Relaxed crystal structures

TiN2 (I4/mcm), relaxed in PBE:
{"group": "I4/mcm", "cell": {"a": 4.345, "c": 5.317}, "sites": [["N", "8h", 0.1126, 0.6126, 0], ["Ti", "4a", 0, 0, 0.25]]}

LaN2 (I4/mcm), relaxed in PBE:
{"group": "I4/mcm", "cell": {"a": 5.095, "c": 6.633}, "sites": [["N", "8h", 0.0921, 0.5921, 0], ["La", "4a", 0, 0, 0.25]]}

LaN2 (I4/mmm), no spin, relaxed in PBE:
{"group": "I4/mmm", "cell": {"a": 3.749, "c": 6.23}, "sites": [["La", "2a", 0, 0, 0], ["N", "4e", 0, 0, 0.3949]]}

Sc2Ru (I4/mcm), relaxed in PBE:
{"group": "I4/mcm", "cell": {"a": 6.344, "c": 5.963}, "sites": [["Sc", "8h", 0.1803, 0.6803, 0], ["Ru", "4a", 0, 0, 0.25]]}
